Relaxed structures: Pm-3m ThRh3(100) on Fm-3m BaO(100)

1 cell of ThRh3(100) on 1 of BaO(100), with [001] along [011]; the film is strained by −4.7% and −4.7% in the plane and +5.1% along its normal. The learned potential PET-MAD placed the film on the substrate, for up to three pairs of terminations. DFT then relaxed up to 6 Å on each side of the interface, with the rest of the substrate held and the rest of the film rigid, and the same atoms of each slab alone.

The interface (7 Ba, 7 O, 9 Rh and 3 Th atoms), relaxed in r2SCAN+rVV10:
26
Lattice="3.9007 0 0 0 3.9007 0 0 0 43.2" pbc="T T F"
Ba 3.9 3.9 6.564
O 1.946 1.942 6.703
O 3.893 0.004 9.236
Ba 1.953 1.954 9.294
Ba 0 0 12.075
O 1.95 1.95 12.075
O 0 0 14.833
Ba 1.95 1.95 14.833
Ba 0 0 17.591
O 1.95 1.95 17.591
Ba 1.952 1.949 20.308
O 0.001 3.896 20.324
Ba 0.006 0.001 23.086
O 1.956 1.95 23.354
Th 1.957 1.95 25.789
Rh 0.007 3.9 26.308
Rh 0.007 1.949 28.208
Rh 1.958 3.9 28.209
Th 1.958 1.95 30.327
Rh 0.007 3.9 30.41
Rh 1.959 0.001 32.506
Rh 0.007 1.948 32.506
Th 1.959 1.949 34.635
Rh 0.008 3.899 34.631
Rh 0.009 1.942 36.683
Rh 1.958 3.899 36.682

The strained slab of Pm-3m ThRh3(100) alone (9 Rh and 3 Th atoms), relaxed in r2SCAN+rVV10:
12
Lattice="3.9007 0 0 0 3.9007 0 0 0 24" pbc="T T F"
Th 1.96 1.952 6.663
Rh 0.009 0 6.911
Rh 1.959 0.002 8.869
Rh 0.009 1.951 8.868
Rh 0.009 0.003 11.046
Th 1.959 1.953 11
Rh 1.96 0.004 13.163
Rh 0.008 1.952 13.163
Rh 0.009 0.002 15.289
Th 1.96 1.952 15.293
Rh 1.959 0.002 17.339
Rh 0.011 1.945 17.34

The interface (7 Ba, 7 O, 9 Rh and 3 Th atoms), relaxed in r2SCAN+rVV10:
26
Lattice="3.9007 0 0 0 3.9007 0 0 0 43.2" pbc="T T F"
Ba 3.9 3.9 6.65
O 1.946 1.942 6.788
O 3.893 0.004 9.321
Ba 1.953 1.954 9.379
Ba 0 0 12.16
O 1.95 1.95 12.16
O 0 0 14.918
Ba 1.95 1.95 14.918
Ba 0 0 17.676
O 1.95 1.95 17.676
Ba 1.954 1.949 20.434
O 0.022 3.899 20.39
Ba 3.9 3.898 23.138
O 2.066 1.947 23.215
Rh 1.942 1.946 25.453
Rh 0.239 3.896 25.922
Th 2.314 3.897 27.841
Rh 0.404 1.946 27.924
Rh 2.34 1.946 30.048
Rh 0.383 3.897 29.992
Rh 0.372 1.947 32.151
Th 2.323 3.897 32.167
Rh 2.322 1.949 34.303
Rh 0.372 3.894 34.303
Rh 0.374 1.94 36.273
Th 2.324 3.894 36.533

The strained slab of Pm-3m ThRh3(100) alone (9 Rh and 3 Th atoms), relaxed in r2SCAN+rVV10:
12
Lattice="3.9007 0 0 0 3.9007 0 0 0 24" pbc="T T F"
Rh 2.386 1.946 6.611
Rh 0.434 3.895 6.611
Rh 0.435 1.946 8.741
Th 2.385 3.896 8.68
Rh 2.385 1.946 10.825
Rh 0.435 3.897 10.825
Rh 0.434 1.947 12.962
Th 2.386 3.897 12.977
Rh 2.385 1.949 15.114
Rh 0.434 3.895 15.114
Rh 0.436 1.941 17.084
Th 2.386 3.894 17.343
